Relaxed structures from a DFT study of an adlayer of MoCp on Mo/Si-terminated tetragonal MoSi2(110)

They can include metastable forms and reference structures, such as a clean host or a free molecule. Learned potentials proposed many of the starting structures, and made any amorphous part.

A slab (C5H5Mo37Si72), relaxed in rev-vdW-DF2 with the first 54 atoms held:
119
Lattice="13.6297 0 0 -6.8034 11.8102 0 0 0 27.5" pbc="T T F"
Si 3.422 0.648 6
Si 7.966 0.648 6
Si 12.509 0.648 6
Mo 1.138 1.968 6
Mo 5.681 1.968 6
Mo 10.224 1.968 6
Si -1.147 3.289 6
Si 3.396 3.289 6
Si 7.94 3.289 6
Si 1.154 4.585 6
Si 5.698 4.585 6
Si 10.241 4.585 6
Mo -1.13 5.905 6
Mo 3.413 5.905 6
Mo 7.956 5.905 6
Si -3.415 7.226 6
Si 1.129 7.226 6
Si 5.672 7.226 6
Si -1.113 8.521 6
Si 3.43 8.521 6
Si 7.973 8.521 6
Mo -3.398 9.842 6
Mo 1.145 9.842 6
Mo 5.689 9.842 6
Si -5.683 11.162 6
Si -1.139 11.162 6
Si 3.404 11.162 6
Mo 0 0 8.273
Mo 4.543 0 8.273
Mo 9.086 0 8.273
Si 2.259 1.321 8.273
Si 6.802 1.321 8.273
Si 11.345 1.321 8.273
Si 0.017 2.616 8.273
Si 4.56 2.616 8.273
Si 9.103 2.616 8.273
Mo -2.268 3.937 8.273
Mo 2.275 3.937 8.273
Mo 6.819 3.937 8.273
Si -0.009 5.257 8.273
Si 4.534 5.257 8.273
Si 9.077 5.257 8.273
Si -2.251 6.553 8.273
Si 2.292 6.553 8.273
Si 6.835 6.553 8.273
Mo -4.536 7.873 8.273
Mo 0.008 7.873 8.273
Mo 4.551 7.873 8.273
Si -2.277 9.194 8.273
Si 2.266 9.194 8.273
Si 6.809 9.194 8.273
Si -4.519 10.49 8.273
Si 0.024 10.49 8.273
Si 4.568 10.49 8.273
Mo 1.135 1.975 10.519
Mo 5.686 1.978 10.53
Mo 10.223 1.957 10.531
Mo -1.121 5.919 10.513
Mo 3.416 5.902 10.514
Mo 1.143 9.823 10.507
Mo 5.687 9.84 10.509
Mo -3.397 9.864 10.501
Si 7.96 0.622 10.559
Si 3.421 0.657 10.558
Si 12.501 0.653 10.582
Si -1.148 3.296 10.555
Si 3.396 3.29 10.565
Si 7.946 3.293 10.592
Si 1.149 4.588 10.581
Si 5.706 4.584 10.586
Si 10.231 4.592 10.606
Mo 7.951 5.901 10.553
Si -3.408 7.239 10.565
Si 1.129 7.217 10.559
Si 5.678 7.223 10.574
Si -1.118 8.527 10.559
Si 3.431 8.516 10.563
Si 7.973 8.537 10.553
Si 3.411 11.148 10.556
Si -5.69 11.169 10.564
Si -1.141 11.157 10.562
Mo -0.004 0.014 12.718
Mo 4.541 0.015 12.706
Mo 2.288 3.935 12.72
Mo -0.003 7.865 12.701
Mo 4.549 7.858 12.716
Mo -4.529 7.959 12.697
Mo 2.283 11.714 12.699
Si 2.232 1.333 12.809
Si 6.753 1.261 12.822
Si 9.005 2.374 12.79
Si 0.022 2.629 12.837
Si 4.583 2.626 12.811
Mo 6.854 3.902 12.821
Mo 11.334 3.947 12.751
Si 4.518 5.251 12.805
Si 2.305 6.538 12.806
Si 2.238 9.143 12.817
Si -2.297 9.233 12.806
Si 6.783 9.217 12.814
Si -4.499 10.532 12.807
Si 0.044 10.457 12.818
Si 4.592 10.469 12.817
Si 11.325 1.348 12.913
Si -0.052 5.26 12.853
Si 9.104 5.497 12.932
Si -2.214 6.573 12.859
Si 6.849 6.592 12.857
Mo 9.483 3.821 14.588
H 6.345 3.894 14.958
C 7.362 3.862 15.422
H 7.67 1.65 15.745
H 7.785 6.043 15.825
C 7.988 2.671 15.939
C 8.047 5.001 15.986
C 9.054 3.084 16.793
C 9.084 4.506 16.827
H 9.744 2.421 17.31
H 9.803 5.114 17.371

A slab (C5H5Mo37Si72), relaxed in rev-vdW-DF2 with the first 54 atoms held:
119
Lattice="13.6297 0 0 -6.8034 11.8102 0 0 0 27.5" pbc="T T F"
Si 3.422 0.648 6
Si 7.966 0.648 6
Si 12.509 0.648 6
Mo 1.138 1.968 6
Mo 5.681 1.968 6
Mo 10.224 1.968 6
Si -1.147 3.289 6
Si 3.396 3.289 6
Si 7.94 3.289 6
Si 1.154 4.585 6
Si 5.698 4.585 6
Si 10.241 4.585 6
Mo -1.13 5.905 6
Mo 3.413 5.905 6
Mo 7.956 5.905 6
Si -3.415 7.226 6
Si 1.129 7.226 6
Si 5.672 7.226 6
Si -1.113 8.521 6
Si 3.43 8.521 6
Si 7.973 8.521 6
Mo -3.398 9.842 6
Mo 1.145 9.842 6
Mo 5.689 9.842 6
Si -5.683 11.162 6
Si -1.139 11.162 6
Si 3.404 11.162 6
Mo 0 0 8.273
Mo 4.543 0 8.273
Mo 9.086 0 8.273
Si 2.259 1.321 8.273
Si 6.802 1.321 8.273
Si 11.345 1.321 8.273
Si 0.017 2.616 8.273
Si 4.56 2.616 8.273
Si 9.103 2.616 8.273
Mo -2.268 3.937 8.273
Mo 2.275 3.937 8.273
Mo 6.819 3.937 8.273
Si -0.009 5.257 8.273
Si 4.534 5.257 8.273
Si 9.077 5.257 8.273
Si -2.251 6.553 8.273
Si 2.292 6.553 8.273
Si 6.835 6.553 8.273
Mo -4.536 7.873 8.273
Mo 0.008 7.873 8.273
Mo 4.551 7.873 8.273
Si -2.277 9.194 8.273
Si 2.266 9.194 8.273
Si 6.809 9.194 8.273
Si -4.519 10.49 8.273
Si 0.024 10.49 8.273
Si 4.568 10.49 8.273
Mo 1.144 1.967 10.526
Mo 5.686 1.974 10.507
Mo 10.231 1.962 10.513
Mo 3.41 5.902 10.518
Mo 7.938 5.89 10.509
Si -1.091 8.495 10.522
Si 7.952 8.518 10.529
Mo -3.415 9.838 10.526
Mo 1.156 9.846 10.51
Mo 5.684 9.839 10.512
Si 3.423 0.645 10.582
Si 12.523 0.644 10.572
Si 7.975 0.652 10.566
Si -1.147 3.288 10.578
Si 3.393 3.288 10.562
Si 7.944 3.28 10.56
Si 1.147 4.586 10.584
Si 5.691 4.58 10.562
Si 10.238 4.584 10.571
Mo -1.133 5.914 10.555
Si -3.415 7.207 10.617
Si 1.134 7.229 10.585
Si 5.673 7.218 10.581
Si 3.434 8.52 10.56
Si -5.671 11.152 10.587
Si -1.124 11.188 10.557
Si 3.414 11.162 10.56
Si -2.031 9.386 12.581
Mo 4.561 0.023 12.741
Mo 9.12 0.01 12.708
Mo 2.287 3.936 12.72
Mo 6.815 3.914 12.704
Mo 11.354 3.933 12.722
Mo 4.539 7.871 12.718
Mo -6.784 11.784 12.722
Si 2.244 1.302 12.848
Si 6.792 1.332 12.814
Si 11.362 1.334 12.822
Si 0.049 2.596 12.834
Si 4.573 2.615 12.797
Si 9.134 2.595 12.819
Si 9.044 5.229 12.808
Si 4.524 5.274 12.817
Si 2.306 6.536 12.822
Si 6.851 6.506 12.849
Mo 9.059 7.822 12.762
Mo 0.011 7.934 12.752
Si 2.268 9.19 12.809
Si 6.796 9.182 12.799
Si 4.597 10.476 12.814
Si -0.04 5.283 12.878
Si 0.139 10.536 12.864
Si -4.436 10.422 13.006
Si -2.234 6.491 13.081
Mo -2.975 8.499 14.563
H -3.084 5.817 16.022
H 8.241 7.247 15.986
C -3.18 6.88 16.23
C -4.397 7.636 16.193
C -4.069 8.982 16.553
H -4.767 9.813 16.616
C -2.126 7.747 16.663
H -1.082 7.466 16.78
C -2.672 9.037 16.864
H -2.12 9.928 17.153

A slab (C5H5Mo37Si72), relaxed in rev-vdW-DF2 with the first 54 atoms held:
119
Lattice="13.6297 0 0 -6.8034 11.8102 0 0 0 27.5" pbc="T T F"
Si 3.422 0.648 6
Si 7.966 0.648 6
Si 12.509 0.648 6
Mo 1.138 1.968 6
Mo 5.681 1.968 6
Mo 10.224 1.968 6
Si -1.147 3.289 6
Si 3.396 3.289 6
Si 7.94 3.289 6
Si 1.154 4.585 6
Si 5.698 4.585 6
Si 10.241 4.585 6
Mo -1.13 5.905 6
Mo 3.413 5.905 6
Mo 7.956 5.905 6
Si -3.415 7.226 6
Si 1.129 7.226 6
Si 5.672 7.226 6
Si -1.113 8.521 6
Si 3.43 8.521 6
Si 7.973 8.521 6
Mo -3.398 9.842 6
Mo 1.145 9.842 6
Mo 5.689 9.842 6
Si -5.683 11.162 6
Si -1.139 11.162 6
Si 3.404 11.162 6
Mo 0 0 8.273
Mo 4.543 0 8.273
Mo 9.086 0 8.273
Si 2.259 1.321 8.273
Si 6.802 1.321 8.273
Si 11.345 1.321 8.273
Si 0.017 2.616 8.273
Si 4.56 2.616 8.273
Si 9.103 2.616 8.273
Mo -2.268 3.937 8.273
Mo 2.275 3.937 8.273
Mo 6.819 3.937 8.273
Si -0.009 5.257 8.273
Si 4.534 5.257 8.273
Si 9.077 5.257 8.273
Si -2.251 6.553 8.273
Si 2.292 6.553 8.273
Si 6.835 6.553 8.273
Mo -4.536 7.873 8.273
Mo 0.008 7.873 8.273
Mo 4.551 7.873 8.273
Si -2.277 9.194 8.273
Si 2.266 9.194 8.273
Si 6.809 9.194 8.273
Si -4.519 10.49 8.273
Si 0.024 10.49 8.273
Si 4.568 10.49 8.273
Mo 1.134 1.966 10.518
Mo 5.663 1.953 10.509
Si 5.676 4.582 10.529
Si 10.263 4.558 10.522
Mo -1.12 5.909 10.51
Mo 3.409 5.902 10.512
Mo 7.94 5.902 10.526
Mo -3.393 9.848 10.507
Mo 1.152 9.836 10.513
Mo 5.695 9.84 10.526
Si 3.416 0.644 10.562
Si 7.963 0.647 10.571
Si 12.501 0.649 10.584
Mo 10.221 1.977 10.556
Si -1.141 3.292 10.585
Si 3.397 3.281 10.581
Si 7.939 3.27 10.616
Si 1.158 4.583 10.56
Si 1.138 7.225 10.56
Si 5.683 7.215 10.587
Si -3.4 7.251 10.557
Si -1.104 8.526 10.566
Si 3.444 8.518 10.572
Si 7.973 8.518 10.582
Si -5.686 11.161 10.562
Si -1.135 11.153 10.56
Si 3.404 11.162 10.578
Si 9.323 5.449 12.581
Mo 2.264 3.935 12.718
Mo 4.57 7.847 12.722
Mo -4.518 7.896 12.741
Mo 0.041 7.883 12.708
Mo -6.792 11.809 12.72
Mo -2.264 11.788 12.704
Mo 2.275 11.807 12.722
Si 2.249 1.338 12.817
Si 6.769 1.292 12.808
Si 0.031 2.599 12.822
Si 4.575 2.569 12.849
Mo 6.783 3.885 12.762
Mo -2.265 3.998 12.753
Si 4.52 5.245 12.799
Si -0.008 5.253 12.809
Si 2.322 6.539 12.814
Si -2.287 9.205 12.814
Si 2.283 9.207 12.822
Si 6.794 9.175 12.848
Si -4.506 10.489 12.797
Si 0.055 10.469 12.819
Si 4.6 10.47 12.834
Si 11.314 1.347 12.879
Si -2.137 6.599 12.864
Si 6.917 6.485 13.006
Si 9.12 2.554 13.082
Mo 8.378 4.562 14.563
H 8.348 1.889 16.036
H 5.996 3.24 15.976
C 8.215 2.95 16.236
C 6.973 3.664 16.188
C 7.252 5.022 16.543
H 6.525 5.829 16.596
C 9.236 3.855 16.673
H 10.287 3.611 16.799
C 8.643 5.126 16.865
H 9.162 6.037 17.153

A slab (C5H5Mo37Si72), relaxed in rev-vdW-DF2 with the first 54 atoms held:
119
Lattice="13.6297 0 0 -6.8034 11.8102 0 0 0 27.5" pbc="T T F"
Si 3.422 0.648 6
Si 7.966 0.648 6
Si 12.509 0.648 6
Mo 1.138 1.968 6
Mo 5.681 1.968 6
Mo 10.224 1.968 6
Si -1.147 3.289 6
Si 3.396 3.289 6
Si 7.94 3.289 6
Si 1.154 4.585 6
Si 5.698 4.585 6
Si 10.241 4.585 6
Mo -1.13 5.905 6
Mo 3.413 5.905 6
Mo 7.956 5.905 6
Si -3.415 7.226 6
Si 1.129 7.226 6
Si 5.672 7.226 6
Si -1.113 8.521 6
Si 3.43 8.521 6
Si 7.973 8.521 6
Mo -3.398 9.842 6
Mo 1.145 9.842 6
Mo 5.689 9.842 6
Si -5.683 11.162 6
Si -1.139 11.162 6
Si 3.404 11.162 6
Mo 0 0 8.273
Mo 4.543 0 8.273
Mo 9.086 0 8.273
Si 2.259 1.321 8.273
Si 6.802 1.321 8.273
Si 11.345 1.321 8.273
Si 0.017 2.616 8.273
Si 4.56 2.616 8.273
Si 9.103 2.616 8.273
Mo -2.268 3.937 8.273
Mo 2.275 3.937 8.273
Mo 6.819 3.937 8.273
Si -0.009 5.257 8.273
Si 4.534 5.257 8.273
Si 9.077 5.257 8.273
Si -2.251 6.553 8.273
Si 2.292 6.553 8.273
Si 6.835 6.553 8.273
Mo -4.536 7.873 8.273
Mo 0.008 7.873 8.273
Mo 4.551 7.873 8.273
Si -2.277 9.194 8.273
Si 2.266 9.194 8.273
Si 6.809 9.194 8.273
Si -4.519 10.49 8.273
Si 0.024 10.49 8.273
Si 4.568 10.49 8.273
Mo 1.144 1.967 10.525
Mo 5.686 1.974 10.507
Mo 10.231 1.962 10.513
Mo 3.41 5.902 10.518
Mo 7.938 5.889 10.509
Si -1.092 8.495 10.522
Si 7.952 8.518 10.528
Mo -3.415 9.838 10.526
Mo 1.156 9.846 10.51
Mo 5.684 9.839 10.512
Si 3.423 0.645 10.582
Si 12.523 0.644 10.571
Si 7.975 0.652 10.566
Si -1.147 3.289 10.578
Si 3.393 3.288 10.562
Si 7.944 3.28 10.56
Si 1.147 4.586 10.584
Si 5.691 4.58 10.562
Si 10.238 4.584 10.571
Mo -1.133 5.914 10.556
Si -3.415 7.207 10.616
Si 1.134 7.229 10.585
Si 5.673 7.218 10.581
Si 3.434 8.52 10.56
Si -5.672 11.152 10.587
Si -1.125 11.188 10.557
Si 3.414 11.162 10.56
Si -2.031 9.386 12.583
Mo 4.561 0.022 12.741
Mo 9.12 0.01 12.708
Mo 2.288 3.936 12.72
Mo 6.815 3.914 12.704
Mo 11.354 3.933 12.722
Mo 4.539 7.871 12.718
Mo -6.785 11.784 12.722
Si 2.243 1.302 12.848
Si 6.792 1.332 12.814
Si 11.362 1.334 12.822
Si 0.049 2.596 12.834
Si 4.573 2.615 12.797
Si 9.134 2.595 12.819
Si 9.045 5.228 12.807
Si 4.524 5.275 12.817
Si 2.306 6.535 12.822
Mo 9.059 7.822 12.762
Mo 0.011 7.935 12.753
Si 2.268 9.19 12.809
Si 6.796 9.182 12.799
Si 4.597 10.476 12.814
Si -0.04 5.284 12.88
Si 6.851 6.506 12.85
Si 0.139 10.536 12.864
Si -4.439 10.422 13.004
Si -2.234 6.491 13.082
Mo -2.975 8.493 14.563
H 8.424 6.906 15.958
H -2.699 5.87 16.087
C 9.333 7.454 16.182
C -2.972 6.908 16.259
C -4.203 8.84 16.519
H -5.03 9.547 16.542
C -2.085 7.947 16.696
H -1.014 7.845 16.848
C -2.844 9.131 16.859
H -2.456 10.107 17.141

A slab (C5H5Mo37Si72), relaxed in rev-vdW-DF2 with the first 54 atoms held:
119
Lattice="13.6297 0 0 -6.8034 11.8102 0 0 0 27.5" pbc="T T F"
Si 3.422 0.648 6
Si 7.966 0.648 6
Si 12.509 0.648 6
Mo 1.138 1.968 6
Mo 5.681 1.968 6
Mo 10.224 1.968 6
Si -1.147 3.289 6
Si 3.396 3.289 6
Si 7.94 3.289 6
Si 1.154 4.585 6
Si 5.698 4.585 6
Si 10.241 4.585 6
Mo -1.13 5.905 6
Mo 3.413 5.905 6
Mo 7.956 5.905 6
Si -3.415 7.226 6
Si 1.129 7.226 6
Si 5.672 7.226 6
Si -1.113 8.521 6
Si 3.43 8.521 6
Si 7.973 8.521 6
Mo -3.398 9.842 6
Mo 1.145 9.842 6
Mo 5.689 9.842 6
Si -5.683 11.162 6
Si -1.139 11.162 6
Si 3.404 11.162 6
Mo 0 0 8.273
Mo 4.543 0 8.273
Mo 9.086 0 8.273
Si 2.259 1.321 8.273
Si 6.802 1.321 8.273
Si 11.345 1.321 8.273
Si 0.017 2.616 8.273
Si 4.56 2.616 8.273
Si 9.103 2.616 8.273
Mo -2.268 3.937 8.273
Mo 2.275 3.937 8.273
Mo 6.819 3.937 8.273
Si -0.009 5.257 8.273
Si 4.534 5.257 8.273
Si 9.077 5.257 8.273
Si -2.251 6.553 8.273
Si 2.292 6.553 8.273
Si 6.835 6.553 8.273
Mo -4.536 7.873 8.273
Mo 0.008 7.873 8.273
Mo 4.551 7.873 8.273
Si -2.277 9.194 8.273
Si 2.266 9.194 8.273
Si 6.809 9.194 8.273
Si -4.519 10.49 8.273
Si 0.024 10.49 8.273
Si 4.568 10.49 8.273
Mo 5.676 1.945 10.509
Mo 1.129 1.971 10.513
Mo 10.224 1.963 10.512
Si 7.948 3.269 10.528
Mo -1.135 5.91 10.525
Mo 7.962 5.889 10.526
Si 5.638 7.231 10.522
Mo -3.396 9.849 10.507
Mo 1.144 9.838 10.518
Mo 5.687 9.853 10.51
Si 3.412 0.647 10.56
Si 7.958 0.645 10.581
Si 12.503 0.656 10.56
Si -1.157 3.299 10.571
Si 3.397 3.286 10.57
Si 1.154 4.584 10.578
Si 5.682 4.575 10.616
Si 10.226 4.589 10.587
Mo 3.423 5.907 10.556
Si -3.417 7.224 10.582
Si 1.133 7.22 10.584
Si -1.113 8.518 10.562
Si 3.43 8.528 10.585
Si 7.988 8.547 10.557
Si -5.684 11.172 10.566
Si -1.14 11.155 10.562
Si 3.401 11.165 10.561
Si 6.879 6.862 12.582
Mo -0.008 0.034 12.708
Mo 2.276 3.928 12.722
Mo 11.33 3.94 12.722
Mo -4.525 7.9 12.741
Mo 0 7.883 12.72
Mo -2.278 11.796 12.704
Mo 2.287 11.799 12.718
Si 2.225 1.337 12.819
Si 11.318 1.339 12.814
Si 0.02 2.638 12.822
Si 4.551 2.574 12.807
Si 9.099 2.599 12.8
Mo 6.791 3.881 12.762
Si -0.043 5.276 12.834
Si -2.259 6.53 12.848
Mo 4.602 7.907 12.753
Si -2.284 9.204 12.797
Si 2.244 9.197 12.822
Si -4.504 10.486 12.814
Si 0.044 10.49 12.817
Si 4.564 10.49 12.809
Si 6.753 1.311 12.851
Si 2.331 6.54 12.88
Si 6.792 9.316 12.864
Si 8.979 5.293 13.003
Si 4.472 5.242 13.082
Mo 6.576 5.6 14.563
H 6.273 2.878 15.956
H 4.154 4.572 16.095
C 6.314 3.939 16.182
C 5.196 4.835 16.262
H 8.501 4.308 16.534
C 7.483 4.69 16.517
C 5.678 6.113 16.699
C 7.082 6.021 16.857
H 5.072 7.002 16.853
H 7.75 6.832 17.137

A slab (C10H10Mo38Si72), relaxed in rev-vdW-DF2 with the first 54 atoms held:
130
Lattice="13.6297 0 0 -6.8034 11.8102 0 0 0 27.5" pbc="T T F"
Si 3.422 0.648 6
Si 7.966 0.648 6
Si 12.509 0.648 6
Mo 1.138 1.968 6
Mo 5.681 1.968 6
Mo 10.224 1.968 6
Si -1.147 3.289 6
Si 3.396 3.289 6
Si 7.94 3.289 6
Si 1.154 4.585 6
Si 5.698 4.585 6
Si 10.241 4.585 6
Mo -1.13 5.905 6
Mo 3.413 5.905 6
Mo 7.956 5.905 6
Si -3.415 7.226 6
Si 1.129 7.226 6
Si 5.672 7.226 6
Si -1.113 8.521 6
Si 3.43 8.521 6
Si 7.973 8.521 6
Mo -3.398 9.842 6
Mo 1.145 9.842 6
Mo 5.689 9.842 6
Si -5.683 11.162 6
Si -1.139 11.162 6
Si 3.404 11.162 6
Mo 0 0 8.273
Mo 4.543 0 8.273
Mo 9.086 0 8.273
Si 2.259 1.321 8.273
Si 6.802 1.321 8.273
Si 11.345 1.321 8.273
Si 0.017 2.616 8.273
Si 4.56 2.616 8.273
Si 9.103 2.616 8.273
Mo -2.268 3.937 8.273
Mo 2.275 3.937 8.273
Mo 6.819 3.937 8.273
Si -0.009 5.257 8.273
Si 4.534 5.257 8.273
Si 9.077 5.257 8.273
Si -2.251 6.553 8.273
Si 2.292 6.553 8.273
Si 6.835 6.553 8.273
Mo -4.536 7.873 8.273
Mo 0.008 7.873 8.273
Mo 4.551 7.873 8.273
Si -2.277 9.194 8.273
Si 2.266 9.194 8.273
Si 6.809 9.194 8.273
Si -4.519 10.49 8.273
Si 0.024 10.49 8.273
Si 4.568 10.49 8.273
Si 7.943 0.625 10.542
Mo 5.685 1.976 10.518
Mo 10.218 1.957 10.549
Si 3.41 3.302 10.546
Mo -1.125 5.915 10.521
Mo 3.435 5.916 10.495
Si 7.978 8.539 10.546
Mo 1.13 9.816 10.498
Mo 5.694 9.849 10.518
Mo -3.399 9.866 10.495
Si 3.395 11.131 10.542
Si 3.414 0.664 10.556
Si 12.5 0.66 10.609
Mo 1.125 1.973 10.555
Si -1.151 3.293 10.6
Si 7.954 3.287 10.609
Si 1.158 4.6 10.572
Si 5.714 4.584 10.574
Si 10.246 4.583 10.6
Mo 7.967 5.897 10.555
Si -3.403 7.236 10.572
Si 1.136 7.218 10.553
Si 5.69 7.226 10.556
Si -1.124 8.523 10.553
Si 3.429 8.512 10.557
Si -5.691 11.176 10.574
Si -1.146 11.157 10.557
Mo 4.52 0.015 12.7
Mo 2.355 3.989 12.692
Mo -0.004 7.853 12.688
Mo 4.575 7.861 12.7
Mo -4.53 7.969 12.692
Mo 2.208 11.68 12.666
Mo 13.591 0.012 12.816
Si 6.737 1.26 12.813
Si 2.282 1.359 12.826
Si 4.583 2.627 12.794
Mo 6.848 3.909 12.816
Si 4.559 5.272 12.776
Si 2.326 6.558 12.797
Si 6.857 6.592 12.826
Si 2.234 9.132 12.813
Si -2.29 9.226 12.797
Si 6.808 9.22 12.794
Si -0.013 10.431 12.813
Si 4.548 10.404 12.813
Si -4.519 10.519 12.776
Si 11.18 1.094 12.864
Si 8.99 2.36 12.865
Mo 11.342 3.903 12.854
Si -0.016 5.294 12.874
Si -2.216 6.565 12.875
Si 0.231 2.768 12.974
Si 9.102 5.519 12.973
Mo 12.244 2.232 14.65
Mo 9.444 3.852 14.651
H 6.268 3.991 14.865
H -6.481 11.361 14.865
C -0.21 0.41 15.356
C 7.277 3.961 15.356
H 1.464 1.878 15.724
H 7.712 6.145 15.721
H 7.525 1.756 15.769
H 4.582 11.332 15.765
C 12.107 0.315 15.947
C 0.446 1.558 15.932
C 7.852 2.777 15.949
C 7.944 5.104 15.931
C 11.972 1.395 16.864
C -0.457 2.157 16.852
C 8.854 3.203 16.866
C 8.913 4.623 16.851
H -0.271 3.062 17.426
H 9.604 5.238 17.425
H 11.107 1.589 17.485
H 9.455 2.552 17.49

A slab (C10H10Mo38Si72), relaxed in rev-vdW-DF2 with the first 54 atoms held:
130
Lattice="13.6297 0 0 -6.8034 11.8102 0 0 0 27.5" pbc="T T F"
Si 3.422 0.648 6
Si 7.966 0.648 6
Si 12.509 0.648 6
Mo 1.138 1.968 6
Mo 5.681 1.968 6
Mo 10.224 1.968 6
Si -1.147 3.289 6
Si 3.396 3.289 6
Si 7.94 3.289 6
Si 1.154 4.585 6
Si 5.698 4.585 6
Si 10.241 4.585 6
Mo -1.13 5.905 6
Mo 3.413 5.905 6
Mo 7.956 5.905 6
Si -3.415 7.226 6
Si 1.129 7.226 6
Si 5.672 7.226 6
Si -1.113 8.521 6
Si 3.43 8.521 6
Si 7.973 8.521 6
Mo -3.398 9.842 6
Mo 1.145 9.842 6
Mo 5.689 9.842 6
Si -5.683 11.162 6
Si -1.139 11.162 6
Si 3.404 11.162 6
Mo 0 0 8.273
Mo 4.543 0 8.273
Mo 9.086 0 8.273
Si 2.259 1.321 8.273
Si 6.802 1.321 8.273
Si 11.345 1.321 8.273
Si 0.017 2.616 8.273
Si 4.56 2.616 8.273
Si 9.103 2.616 8.273
Mo -2.268 3.937 8.273
Mo 2.275 3.937 8.273
Mo 6.819 3.937 8.273
Si -0.009 5.257 8.273
Si 4.534 5.257 8.273
Si 9.077 5.257 8.273
Si -2.251 6.553 8.273
Si 2.292 6.553 8.273
Si 6.835 6.553 8.273
Mo -4.536 7.873 8.273
Mo 0.008 7.873 8.273
Mo 4.551 7.873 8.273
Si -2.277 9.194 8.273
Si 2.266 9.194 8.273
Si 6.809 9.194 8.273
Si -4.519 10.49 8.273
Si 0.024 10.49 8.273
Si 4.568 10.49 8.273
Si 7.953 0.65 10.548
Mo 1.144 1.954 10.544
Mo 5.682 1.963 10.502
Mo 10.222 1.975 10.541
Si 3.427 3.282 10.536
Si 1.175 4.584 10.544
Mo 3.43 5.915 10.505
Mo 7.949 5.911 10.507
Si 7.954 8.53 10.544
Mo -3.405 9.839 10.511
Mo 1.129 9.826 10.503
Mo 5.689 9.861 10.523
Si 3.422 0.644 10.569
Si 12.502 0.667 10.608
Si -1.126 3.288 10.611
Si 7.952 3.287 10.58
Si 5.704 4.581 10.565
Si 10.245 4.601 10.569
Mo -1.122 5.918 10.556
Si -3.426 7.222 10.566
Si 1.129 7.225 10.585
Si 5.674 7.232 10.562
Si -1.121 8.508 10.585
Si 3.418 8.522 10.552
Si -5.688 11.167 10.586
Si -1.141 11.153 10.553
Si 3.386 11.154 10.555
Mo 2.376 3.944 12.669
Mo 6.836 3.933 12.711
Mo 4.549 7.9 12.699
Mo 9.032 7.889 12.691
Mo -2.261 11.779 12.71
Mo 2.194 11.756 12.691
Mo 13.587 0.016 12.822
Si 2.306 1.326 12.842
Si 6.772 1.328 12.808
Si 4.622 2.572 12.828
Mo -2.218 3.933 12.826
Si 0.208 5.231 12.847
Si 4.564 5.299 12.822
Si 2.375 6.548 12.82
Si 6.839 6.532 12.812
Mo -0.018 7.837 12.812
Si -2.327 9.205 12.811
Si 2.228 9.2 12.791
Si 6.778 9.227 12.807
Si 0.002 10.445 12.78
Si 4.538 10.443 12.807
Si -4.52 10.469 12.811
Si 11.161 1.153 12.861
Si 9.126 2.603 12.912
Si 0.245 2.706 12.938
Si 9.049 5.272 12.852
Si -2.419 6.648 12.898
Mo 12.266 2.272 14.655
Mo -1.286 5.529 14.697
H 0.221 8.358 14.853
H 7.003 11.308 14.88
C -0.261 7.463 15.332
C 13.288 0.366 15.37
H 4.386 11.389 15.631
H 1.526 6.142 15.748
H -2.361 8.201 15.722
C 11.941 0.324 15.88
H 1.383 1.734 15.877
C 0.483 6.383 15.942
C -1.577 7.476 15.928
C 0.338 1.466 16.014
C 11.798 1.393 16.808
C -0.592 2.083 16.897
C -0.372 5.753 16.887
C -1.632 6.413 16.873
H 10.885 1.654 17.339
H -0.391 2.935 17.537
H -0.101 4.913 17.518
H -2.502 6.135 17.463
